Relaxed structures from a DFT study of N at the coincidence interface of Ru(0001) with Ta-terminated WC-type TaN(0001)

They can include metastable forms and reference structures, such as a clean host or a free molecule. Learned potentials proposed many of the starting structures, and made any amorphous part.

A periodic cell (N40Ru96Ta52), relaxed in r2SCAN with the first 42 atoms held:
188
Lattice="10.8172 0 0 -5.4086 9.368 0 -5.4086 3.1227 23.8692" pbc="T T T"
Ru -0.046 1.542 0.071
Ru 8.016 1.461 0.108
Ru 2.66 1.69 0.108
Ru -1.348 3.868 0.1
Ru 1.404 4 0.096
Ru -2.651 6.147 0.096
Ru -0.004 6.244 0.089
Ru 5.537 6.213 0.108
Ru 2.725 6.268 0.1
Ru -4.056 8.632 0.071
Ru -1.39 8.596 0.1
Ru 1.235 8.585 0.096
Ru 4.089 8.559 0.071
Ru 5.303 1.584 0.248
Ru 6.787 3.802 0.248
Ru 4.124 3.978 0.248
N 0.848 2.87 20.222
N -6.237 6.509 20.219
N -3.352 7.193 20.222
N 2.492 8.669 20.222
N -5.413 9.367 20.196
N -2.526 10.082 20.219
N -7.475 11.509 20.219
N 3.747 3.616 20.254
N -4.156 4.309 20.254
N -1.231 5.017 20.259
N 1.672 5.795 20.259
N -0.453 7.92 20.259
N 0.396 10.807 20.254
Ta 5.404 3.121 21.706
Ta -2.441 3.787 21.707
Ta 0.52 4.522 21.709
Ta 3.342 5.363 21.707
Ta -4.619 5.99 21.709
Ta -1.757 6.651 21.709
Ta 1.225 7.559 21.709
Ta -6.657 8.221 21.673
Ta -3.798 8.862 21.673
Ta -0.914 9.583 21.707
Ta -8.734 10.367 21.709
Ta -5.783 11.017 21.673
Ta -2.886 11.743 21.709
Ru -1.382 2.304 2.25
Ru -0.005 4.675 2.22
Ru -1.362 7.03 2.221
Ru 1.356 7.027 2.221
Ru 4.098 7.021 2.249
Ru -5.413 9.367 2.237
Ru -2.727 9.408 2.249
Ru 1.318 2.349 2.261
Ru 6.752 2.297 2.318
Ru 4.017 2.368 2.318
Ru -2.695 4.663 2.268
Ru 2.711 4.703 2.268
Ru 5.446 4.701 2.318
Ru -4.039 7.047 2.262
Ru 2.709 9.336 2.262
Ru -0.027 9.365 2.268
Ru -0.003 6.243 4.33
Ru 8.112 1.539 4.383
Ru -0.013 1.558 4.37
Ru 2.682 1.568 4.382
Ru 5.395 1.559 4.403
Ru -1.356 3.888 4.363
Ru 1.342 3.902 4.359
Ru 4.058 3.912 4.404
Ru 6.763 3.892 4.405
Ru -2.703 6.249 4.36
Ru 2.714 6.25 4.363
Ru 5.422 6.257 4.383
Ru -4.056 8.596 4.37
Ru -1.366 8.593 4.362
Ru 1.351 8.579 4.359
Ru 4.06 8.578 4.371
Ru -1.368 2.331 6.536
Ru 1.332 2.338 6.543
Ru 4.048 2.337 6.544
Ru 6.764 2.339 6.544
Ru -2.715 4.694 6.504
Ru -0.017 4.666 6.487
Ru 2.695 4.671 6.505
Ru 5.406 4.689 6.543
Ru -4.052 7.041 6.543
Ru -1.362 7.046 6.487
Ru 1.371 7.02 6.487
Ru 4.068 7.019 6.537
Ru -5.411 9.367 6.528
Ru -2.708 9.382 6.536
Ru 0.011 9.369 6.505
Ru 2.712 9.352 6.543
Ru -0.002 6.244 8.508
Ru -1.401 3.889 8.621
Ru 1.311 3.891 8.618
Ru 2.736 6.209 8.622
Ru -2.696 6.283 8.617
Ru -1.341 8.632 8.622
Ru 1.378 8.557 8.617
Ru -0.031 1.548 8.659
Ru 8.109 1.53 8.671
Ru 2.677 1.575 8.671
Ru 5.415 1.556 8.656
Ru 4.047 3.895 8.655
Ru 6.756 3.911 8.656
Ru 5.433 6.257 8.671
Ru -4.054 8.616 8.659
Ru 4.079 8.567 8.659
Ru -0.072 4.683 10.639
Ru 1.384 6.965 10.64
Ru -1.32 7.084 10.64
Ru -1.435 2.358 10.819
Ru 4.091 2.363 10.805
Ru 6.721 2.362 10.806
Ru 2.67 4.591 10.784
Ru 5.406 4.639 10.805
Ru -2.768 4.756 10.784
Ru 4.082 6.946 10.82
Ru -3.953 7.103 10.848
Ru 2.718 9.236 10.85
Ru -5.41 9.367 10.832
Ru -2.651 9.429 10.82
Ru 0.094 9.383 10.786
Ru 1.228 2.392 10.85
N -0.003 6.244 12.025
Ta 2.543 2.359 13.081
Ta 5.405 3.122 13.098
Ta -2.461 3.791 13.082
Ta 0.535 4.423 13.072
Ta 3.348 5.342 13.083
Ta -4.643 5.98 13.081
Ta -1.851 6.686 13.071
Ta 1.304 7.621 13.072
Ta -6.642 8.213 13.095
Ta -3.8 8.878 13.095
Ta -0.899 9.598 13.083
Ta 2.087 10.392 13.081
Ta -5.797 11.007 13.096
N 3.749 3.609 14.543
N -4.162 4.312 14.543
N -1.243 5.024 14.52
N 1.673 5.781 14.52
N -0.441 7.927 14.52
N 0.401 10.811 14.543
N -2.064 2.144 14.572
N 0.852 2.855 14.572
N 4.577 6.511 14.572
N -3.367 7.197 14.571
N 2.503 8.68 14.572
N -5.413 9.367 14.59
N -2.525 10.077 14.571
Ta 0.42 4.567 15.947
Ta -1.668 6.715 15.947
Ta 1.237 7.449 15.947
Ta 2.497 2.401 15.964
Ta 5.405 3.121 15.961
Ta -2.494 3.837 15.956
Ta 3.325 5.291 15.956
Ta -4.582 5.999 15.964
Ta -6.663 8.171 15.968
Ta -3.753 8.881 15.968
Ta -0.844 9.603 15.956
Ta 2.073 10.331 15.964
Ta -5.822 11.047 15.968
N 0.836 2.89 17.394
N 3.743 3.609 17.397
N -4.16 4.317 17.397
N -1.245 5.042 17.388
N 1.657 5.771 17.388
N -6.245 6.483 17.395
N -3.329 7.194 17.394
N -0.425 7.919 17.388
N 2.481 8.649 17.394
N -5.413 9.367 17.393
N -2.499 10.087 17.395
N 0.405 10.807 17.397
N -7.494 11.53 17.395
Ta 5.405 3.121 18.836
Ta -2.493 3.836 18.83
Ta 0.42 4.567 18.831
Ta 3.326 5.293 18.83
Ta -4.577 5.997 18.829
Ta -1.668 6.715 18.831
Ta 1.236 7.45 18.831
Ta -6.665 8.169 18.817
Ta -3.749 8.881 18.817
Ta -0.845 9.603 18.83
Ta -8.748 10.327 18.829
Ta -5.824 11.05 18.817
Ta -2.913 11.775 18.829

A periodic cell (N40Ru96Ta52), relaxed in r2SCAN with the first 42 atoms held:
188
Lattice="10.8172 0 0 -5.4086 9.368 0 -5.4086 3.1227 23.8692" pbc="T T T"
Ru -0.046 1.542 0.071
Ru 8.016 1.461 0.108
Ru 2.66 1.69 0.108
Ru -1.348 3.868 0.1
Ru 1.404 4 0.096
Ru -2.651 6.147 0.096
Ru -0.004 6.244 0.089
Ru 5.537 6.213 0.108
Ru 2.725 6.268 0.1
Ru -4.056 8.632 0.071
Ru -1.39 8.596 0.1
Ru 1.235 8.585 0.096
Ru 4.089 8.559 0.071
Ru 5.303 1.584 0.248
Ru 6.787 3.802 0.248
Ru 4.124 3.978 0.248
N 0.848 2.87 20.222
N -6.237 6.509 20.219
N -3.352 7.193 20.222
N 2.492 8.669 20.222
N -5.413 9.367 20.196
N -2.526 10.082 20.219
N -7.475 11.509 20.219
N 3.747 3.616 20.254
N -4.156 4.309 20.254
N -1.231 5.017 20.259
N 1.672 5.795 20.259
N -0.453 7.92 20.259
N 0.396 10.807 20.254
Ta 5.404 3.121 21.706
Ta -2.441 3.787 21.707
Ta 0.52 4.522 21.709
Ta 3.342 5.363 21.707
Ta -4.619 5.99 21.709
Ta -1.757 6.651 21.709
Ta 1.225 7.559 21.709
Ta -6.657 8.221 21.673
Ta -3.798 8.862 21.673
Ta -0.914 9.583 21.707
Ta -8.734 10.367 21.709
Ta -5.783 11.017 21.673
Ta -2.886 11.743 21.709
Ru -1.391 2.296 2.246
Ru -0.014 4.669 2.217
Ru -1.369 7.02 2.216
Ru 1.344 7.018 2.218
Ru 4.087 7.014 2.246
Ru -5.423 9.358 2.234
Ru -2.737 9.399 2.244
Ru 1.307 2.341 2.255
Ru 6.742 2.289 2.316
Ru 4.007 2.357 2.32
Ru -2.704 4.656 2.266
Ru 2.701 4.693 2.267
Ru 5.437 4.693 2.321
Ru -4.047 7.038 2.255
Ru 2.698 9.328 2.256
Ru -0.036 9.357 2.265
Ru -0.02 6.226 4.334
Ru -0.031 1.541 4.362
Ru 5.378 1.538 4.4
Ru 8.095 1.523 4.372
Ru 2.664 1.55 4.372
Ru -1.374 3.878 4.358
Ru 1.323 3.892 4.356
Ru 4.039 3.899 4.39
Ru 6.75 3.881 4.401
Ru -2.72 6.23 4.355
Ru 2.688 6.233 4.357
Ru 5.406 6.244 4.376
Ru -4.073 8.579 4.363
Ru -1.381 8.575 4.354
Ru 1.329 8.56 4.356
Ru 4.042 8.563 4.364
Ru -1.393 2.305 6.525
Ru 1.305 2.316 6.506
Ru 4.019 2.308 6.527
Ru 6.743 2.317 6.515
Ru -0.046 4.648 6.499
Ru -2.74 4.67 6.523
Ru 2.661 4.655 6.51
Ru 5.385 4.67 6.529
Ru -4.082 7.015 6.532
Ru -1.381 7.017 6.489
Ru 1.336 6.991 6.499
Ru 4.041 6.999 6.51
Ru -5.44 9.344 6.524
Ru -0.016 9.342 6.516
Ru 2.684 9.331 6.529
Ru -2.735 9.357 6.524
Ru -0.062 1.52 8.643
Ru 5.396 1.519 8.647
Ru 8.075 1.494 8.648
Ru -1.439 3.856 8.62
Ru 1.267 3.851 8.629
Ru 4.016 3.865 8.606
Ru -0.044 6.208 8.557
Ru 2.693 6.191 8.613
Ru -2.736 6.252 8.611
Ru 1.347 8.523 8.613
Ru 4.042 8.543 8.646
Ru -4.089 8.585 8.646
Ru -1.37 8.591 8.596
Ru 2.64 1.543 8.652
Ru 6.713 3.879 8.663
Ru 5.396 6.232 8.671
Ru -1.318 7.051 10.63
Ru 4.041 2.182 10.727
Ru 2.551 4.641 10.686
Ru -0.157 4.684 10.673
Ru 1.31 6.851 10.681
Ru -1.481 2.29 10.811
Ru 1.212 2.332 10.816
Ru 6.713 2.327 10.816
Ru 5.399 4.645 10.78
Ru -2.812 4.729 10.768
Ru 4.028 6.942 10.824
Ru -4.023 7.036 10.804
Ru 2.673 9.22 10.811
Ru -5.447 9.349 10.841
Ru 0.039 9.329 10.75
Ru -2.688 9.387 10.802
N 3.883 3.749 11.922
Ta 2.551 2.43 13.109
Ta 5.448 3.159 13.142
Ta -2.398 3.806 13.072
Ta 0.545 4.571 13.082
Ta 3.371 5.362 13.138
Ta -4.581 6.019 13.095
Ta -1.722 6.668 13.069
Ta 1.247 7.595 13.073
Ta -6.631 8.241 13.086
Ta -3.78 8.882 13.084
Ta -0.883 9.619 13.082
Ta 2.119 10.376 13.07
Ta -5.759 11.05 13.088
N -1.199 5.041 14.526
N 1.696 5.821 14.541
N -0.431 7.942 14.522
N 0.425 10.829 14.55
N -2.04 2.159 14.562
N 0.873 2.884 14.561
N 3.771 3.631 14.607
N -4.126 4.318 14.555
N 4.587 6.53 14.576
N -3.335 7.207 14.553
N 2.515 8.691 14.559
N -5.396 9.386 14.576
N -2.514 10.104 14.558
Ta -1.652 6.731 15.949
Ta 2.51 2.418 15.975
Ta 5.425 3.133 15.983
Ta -2.472 3.847 15.958
Ta 0.439 4.582 15.955
Ta 3.344 5.312 15.983
Ta -4.562 6.01 15.964
Ta 1.253 7.468 15.953
Ta -6.648 8.187 15.964
Ta -3.737 8.896 15.96
Ta -0.833 9.621 15.956
Ta 2.088 10.342 15.958
Ta -5.807 11.062 15.962
N 0.845 2.9 17.397
N 3.754 3.618 17.412
N -4.144 4.327 17.403
N -1.232 5.051 17.393
N 1.669 5.784 17.4
N -6.23 6.496 17.4
N -3.317 7.204 17.392
N -0.417 7.933 17.392
N 2.493 8.66 17.393
N -5.401 9.377 17.389
N -2.49 10.097 17.395
N 0.417 10.814 17.401
N -7.482 11.538 17.393
Ta 5.411 3.125 18.842
Ta -2.486 3.84 18.831
Ta 0.426 4.573 18.836
Ta 3.332 5.299 18.838
Ta -4.57 6.003 18.83
Ta -1.663 6.72 18.832
Ta 1.241 7.456 18.834
Ta -6.658 8.175 18.817
Ta -3.744 8.886 18.815
Ta -0.84 9.608 18.831
Ta -8.742 10.332 18.828
Ta -5.819 11.054 18.816
Ta -2.908 11.78 18.833

A periodic cell (N40Ru96Ta52), relaxed in r2SCAN with the first 42 atoms held:
188
Lattice="10.8172 0 0 -5.4086 9.368 0 -5.4086 3.1227 23.8692" pbc="T T T"
Ru -0.046 1.542 0.071
Ru 8.016 1.461 0.108
Ru 2.66 1.69 0.108
Ru -1.348 3.868 0.1
Ru 1.404 4 0.096
Ru -2.651 6.147 0.096
Ru -0.004 6.244 0.089
Ru 5.537 6.213 0.108
Ru 2.725 6.268 0.1
Ru -4.056 8.632 0.071
Ru -1.39 8.596 0.1
Ru 1.235 8.585 0.096
Ru 4.089 8.559 0.071
Ru 5.303 1.584 0.248
Ru 6.787 3.802 0.248
Ru 4.124 3.978 0.248
N 0.848 2.87 20.222
N -6.237 6.509 20.219
N -3.352 7.193 20.222
N 2.492 8.669 20.222
N -5.413 9.367 20.196
N -2.526 10.082 20.219
N -7.475 11.509 20.219
N 3.747 3.616 20.254
N -4.156 4.309 20.254
N -1.231 5.017 20.259
N 1.672 5.795 20.259
N -0.453 7.92 20.259
N 0.396 10.807 20.254
Ta 5.404 3.121 21.706
Ta -2.441 3.787 21.707
Ta 0.52 4.522 21.709
Ta 3.342 5.363 21.707
Ta -4.619 5.99 21.709
Ta -1.757 6.651 21.709
Ta 1.225 7.559 21.709
Ta -6.657 8.221 21.673
Ta -3.798 8.862 21.673
Ta -0.914 9.583 21.707
Ta -8.734 10.367 21.709
Ta -5.783 11.017 21.673
Ta -2.886 11.743 21.709
Ru -1.376 2.282 2.244
Ru 0.002 4.657 2.215
Ru -1.352 7.01 2.218
Ru 1.362 7.008 2.219
Ru 4.105 7.002 2.247
Ru -5.407 9.345 2.234
Ru -2.719 9.385 2.244
Ru 1.324 2.327 2.255
Ru 4.023 2.348 2.314
Ru 6.758 2.276 2.314
Ru -2.688 4.643 2.266
Ru 2.718 4.684 2.266
Ru 5.453 4.68 2.317
Ru -4.031 7.027 2.258
Ru -0.021 9.346 2.265
Ru 2.715 9.315 2.256
Ru 0.012 6.207 4.331
Ru 0.001 1.518 4.362
Ru 2.699 1.528 4.374
Ru 5.405 1.516 4.398
Ru 8.123 1.5 4.371
Ru -1.343 3.854 4.353
Ru 1.361 3.867 4.352
Ru 4.071 3.874 4.4
Ru 6.775 3.854 4.397
Ru -2.686 6.21 4.353
Ru 2.725 6.214 4.354
Ru 5.436 6.222 4.376
Ru 1.359 8.541 4.357
Ru 4.073 8.543 4.366
Ru -4.044 8.56 4.362
Ru -1.351 8.554 4.359
Ru -1.352 2.262 6.51
Ru 1.355 2.269 6.513
Ru 4.068 2.279 6.545
Ru 6.775 2.272 6.524
Ru -2.699 4.64 6.497
Ru 0.011 4.618 6.475
Ru 2.726 4.63 6.502
Ru 5.425 4.639 6.533
Ru -4.034 6.99 6.528
Ru -1.332 6.984 6.485
Ru 1.393 6.964 6.494
Ru 4.086 6.966 6.527
Ru -5.394 9.31 6.527
Ru -2.685 9.321 6.526
Ru 0.022 9.308 6.521
Ru 2.727 9.297 6.534
Ru 0.046 6.18 8.537
Ru -0.012 1.48 8.645
Ru -1.374 3.807 8.553
Ru 1.385 3.797 8.557
Ru 6.756 3.831 8.624
Ru 2.76 6.148 8.628
Ru -2.681 6.21 8.595
Ru -1.314 8.536 8.637
Ru 1.402 8.482 8.626
Ru 2.705 1.496 8.664
Ru 5.435 1.478 8.664
Ru 8.12 1.462 8.655
Ru 4.078 3.83 8.659
Ru 5.461 6.198 8.658
Ru -4.031 8.547 8.658
Ru 4.094 8.504 8.655
Ru 0.011 4.58 10.511
Ru -1.242 6.973 10.633
Ru -2.755 4.614 10.655
Ru 1.402 6.817 10.717
Ru -1.415 2.263 10.784
Ru 1.281 2.309 10.808
Ru 4.108 2.28 10.816
Ru 6.739 2.306 10.825
Ru 2.669 4.493 10.771
Ru 5.443 4.579 10.808
Ru 4.136 6.899 10.821
Ru -3.941 7.022 10.814
Ru 2.73 9.182 10.831
Ru -5.404 9.294 10.838
Ru -2.605 9.335 10.824
Ru 0.082 9.261 10.78
N -1.254 5.177 12.012
Ta 2.506 2.41 13.074
Ta 5.373 3.17 13.096
Ta -2.446 3.868 13.123
Ta 0.432 4.639 13.101
Ta 3.305 5.416 13.056
Ta -4.65 6.036 13.081
Ta 1.224 7.613 13.087
Ta -6.675 8.248 13.092
Ta -3.819 8.91 13.083
Ta -0.892 9.657 13.089
Ta 2.093 10.401 13.066
Ta -5.801 11.061 13.085
Ta -1.757 6.773 13.165
N 0.834 2.935 14.544
N 3.729 3.656 14.529
N -4.17 4.346 14.548
N 1.651 5.833 14.54
N 0.395 10.85 14.538
N -2.084 2.188 14.564
N -1.259 5.081 14.601
N 4.559 6.541 14.563
N -3.382 7.241 14.583
N -0.465 7.974 14.559
N 2.484 8.708 14.569
N -5.43 9.406 14.576
N -2.54 10.124 14.559
Ta 2.483 2.443 15.954
Ta 5.395 3.153 15.958
Ta -2.508 3.867 15.978
Ta 0.411 4.601 15.972
Ta 3.316 5.323 15.954
Ta -4.593 6.03 15.962
Ta -1.686 6.758 15.99
Ta 1.226 7.484 15.962
Ta -6.676 8.202 15.963
Ta -3.767 8.919 15.964
Ta -0.858 9.643 15.963
Ta 2.061 10.361 15.959
Ta -5.836 11.086 15.958
N 0.828 2.913 17.394
N 3.735 3.632 17.394
N -4.171 4.339 17.403
N -1.254 5.062 17.412
N 1.655 5.794 17.4
N -6.252 6.505 17.393
N -3.342 7.221 17.403
N -0.432 7.949 17.407
N 2.475 8.671 17.394
N -5.422 9.393 17.388
N -2.51 10.115 17.393
N 0.398 10.83 17.398
N -7.502 11.549 17.397
Ta 5.4 3.133 18.835
Ta -2.498 3.846 18.837
Ta 0.417 4.579 18.84
Ta 3.322 5.304 18.83
Ta -4.583 6.01 18.83
Ta -1.673 6.728 18.844
Ta 1.232 7.462 18.838
Ta -6.668 8.181 18.816
Ta -3.755 8.895 18.817
Ta -0.85 9.618 18.833
Ta -8.752 10.338 18.829
Ta -5.828 11.061 18.815
Ta -2.917 11.787 18.827

A periodic cell (N40Ru96Ta52), relaxed in r2SCAN with the first 42 atoms held:
188
Lattice="10.8172 0 0 -5.4086 9.368 0 -5.4086 3.1227 23.8692" pbc="T T T"
Ru -0.046 1.542 0.071
Ru 8.016 1.461 0.108
Ru 2.66 1.69 0.108
Ru -1.348 3.868 0.1
Ru 1.404 4 0.096
Ru -2.651 6.147 0.096
Ru -0.004 6.244 0.089
Ru 5.537 6.213 0.108
Ru 2.725 6.268 0.1
Ru -4.056 8.632 0.071
Ru -1.39 8.596 0.1
Ru 1.235 8.585 0.096
Ru 4.089 8.559 0.071
Ru 5.303 1.584 0.248
Ru 6.787 3.802 0.248
Ru 4.124 3.978 0.248
N 0.848 2.87 20.222
N -6.237 6.509 20.219
N -3.352 7.193 20.222
N 2.492 8.669 20.222
N -5.413 9.367 20.196
N -2.526 10.082 20.219
N -7.475 11.509 20.219
N 3.747 3.616 20.254
N -4.156 4.309 20.254
N -1.231 5.017 20.259
N 1.672 5.795 20.259
N -0.453 7.92 20.259
N 0.396 10.807 20.254
Ta 5.404 3.121 21.706
Ta -2.441 3.787 21.707
Ta 0.52 4.522 21.709
Ta 3.342 5.363 21.707
Ta -4.619 5.99 21.709
Ta -1.757 6.651 21.709
Ta 1.225 7.559 21.709
Ta -6.657 8.221 21.673
Ta -3.798 8.862 21.673
Ta -0.914 9.583 21.707
Ta -8.734 10.367 21.709
Ta -5.783 11.017 21.673
Ta -2.886 11.743 21.709
Ru -1.413 2.316 2.246
Ru -0.036 4.688 2.218
Ru -1.392 7.039 2.215
Ru 1.322 7.035 2.217
Ru 4.061 7.033 2.247
Ru -5.445 9.38 2.233
Ru -2.759 9.42 2.244
Ru 6.718 2.309 2.317
Ru 1.286 2.361 2.256
Ru 3.986 2.378 2.314
Ru -2.726 4.676 2.267
Ru 2.681 4.712 2.263
Ru 5.415 4.711 2.321
Ru -4.071 7.061 2.256
Ru 2.674 9.349 2.257
Ru -0.061 9.376 2.266
Ru -0.068 6.261 4.337
Ru 1.29 8.596 4.347
Ru -0.07 1.581 4.364
Ru 2.627 1.59 4.375
Ru 5.337 1.581 4.397
Ru 8.053 1.562 4.377
Ru -1.415 3.913 4.358
Ru 1.281 3.926 4.352
Ru 3.997 3.933 4.399
Ru 6.709 3.913 4.403
Ru -2.76 6.267 4.359
Ru 2.645 6.268 4.358
Ru 5.362 6.277 4.365
Ru -4.111 8.617 4.358
Ru -1.424 8.611 4.354
Ru 4.002 8.599 4.356
Ru -1.454 2.366 6.527
Ru 1.246 2.376 6.53
Ru 3.962 2.373 6.538
Ru 6.675 2.375 6.542
Ru -2.798 4.724 6.52
Ru -0.112 4.701 6.506
Ru 2.601 4.695 6.493
Ru 5.313 4.715 6.534
Ru 1.256 7.046 6.486
Ru -4.142 7.075 6.517
Ru -1.456 7.074 6.496
Ru 3.965 7.057 6.508
Ru -5.485 9.404 6.5
Ru -2.797 9.418 6.526
Ru -0.079 9.402 6.505
Ru 2.619 9.389 6.516
Ru -0.129 1.594 8.646
Ru 8.001 1.569 8.647
Ru -1.504 3.919 8.633
Ru 1.19 3.932 8.618
Ru 2.561 6.232 8.582
Ru -2.836 6.322 8.629
Ru -0.152 6.277 8.568
Ru 5.308 6.292 8.608
Ru 1.265 8.601 8.588
Ru 3.971 8.644 8.604
Ru -1.441 8.677 8.599
Ru 2.573 1.629 8.662
Ru 5.314 1.606 8.651
Ru 3.929 3.938 8.667
Ru 6.63 3.952 8.667
Ru -4.155 8.66 8.658
Ru 1.185 6.955 10.643
Ru 3.776 7.106 10.602
Ru -0.282 4.783 10.734
Ru -1.464 7.165 10.654
Ru -0.018 9.416 10.733
Ru -1.551 2.35 10.826
Ru 1.131 2.444 10.832
Ru 3.979 2.401 10.814
Ru 6.613 2.439 10.823
Ru 2.502 4.676 10.77
Ru 5.229 4.681 10.807
Ru -2.885 4.796 10.778
Ru -4.13 7.119 10.792
Ru 2.593 9.304 10.784
Ru -5.508 9.429 10.83
Ru -2.771 9.489 10.791
N 4.951 6.384 11.934
Ta 2.559 2.341 13.067
Ta 5.485 3.094 13.11
Ta -2.34 3.76 13.074
Ta 0.589 4.504 13.081
Ta 3.483 5.291 13.097
Ta -1.588 6.606 13.081
Ta 1.335 7.528 13.067
Ta -6.569 8.153 13.095
Ta -3.722 8.837 13.098
Ta -0.869 9.552 13.072
Ta 2.139 10.351 13.074
Ta -5.723 10.994 13.087
Ta -4.414 5.928 13.207
N 3.795 3.586 14.548
N -1.146 4.983 14.548
N 1.75 5.759 14.524
N -0.365 7.895 14.519
N 2.571 8.654 14.548
N 0.447 10.782 14.538
N -2.008 2.124 14.565
N 0.899 2.844 14.562
N -4.079 4.266 14.586
N 4.657 6.472 14.612
N -3.257 7.162 14.587
N -5.361 9.344 14.571
N -2.476 10.051 14.562
Ta 1.298 7.431 15.947
Ta 2.54 2.383 15.959
Ta 5.449 3.097 15.969
Ta -2.437 3.808 15.967
Ta 0.477 4.544 15.957
Ta 3.379 5.272 15.968
Ta -4.519 5.974 16.003
Ta -1.605 6.695 15.961
Ta -6.61 8.152 15.968
Ta -3.7 8.859 15.967
Ta -0.797 9.584 15.954
Ta 2.12 10.308 15.957
Ta -5.776 11.027 15.963
N 0.87 2.874 17.394
N 3.776 3.591 17.401
N -4.123 4.295 17.412
N -1.207 5.024 17.399
N 1.698 5.759 17.396
N -6.209 6.472 17.405
N -3.285 7.184 17.405
N -0.386 7.909 17.392
N 2.519 8.635 17.391
N -5.377 9.352 17.392
N -2.466 10.074 17.393
N 0.438 10.791 17.396
N -7.46 11.511 17.394
Ta 5.422 3.112 18.839
Ta -2.473 3.827 18.835
Ta 0.44 4.56 18.836
Ta 3.345 5.285 18.835
Ta -4.558 5.989 18.84
Ta -1.647 6.707 18.837
Ta 1.256 7.444 18.832
Ta -6.646 8.163 18.818
Ta -3.731 8.875 18.818
Ta -0.827 9.596 18.83
Ta -8.73 10.319 18.827
Ta -5.806 11.042 18.816
Ta -2.896 11.767 18.829
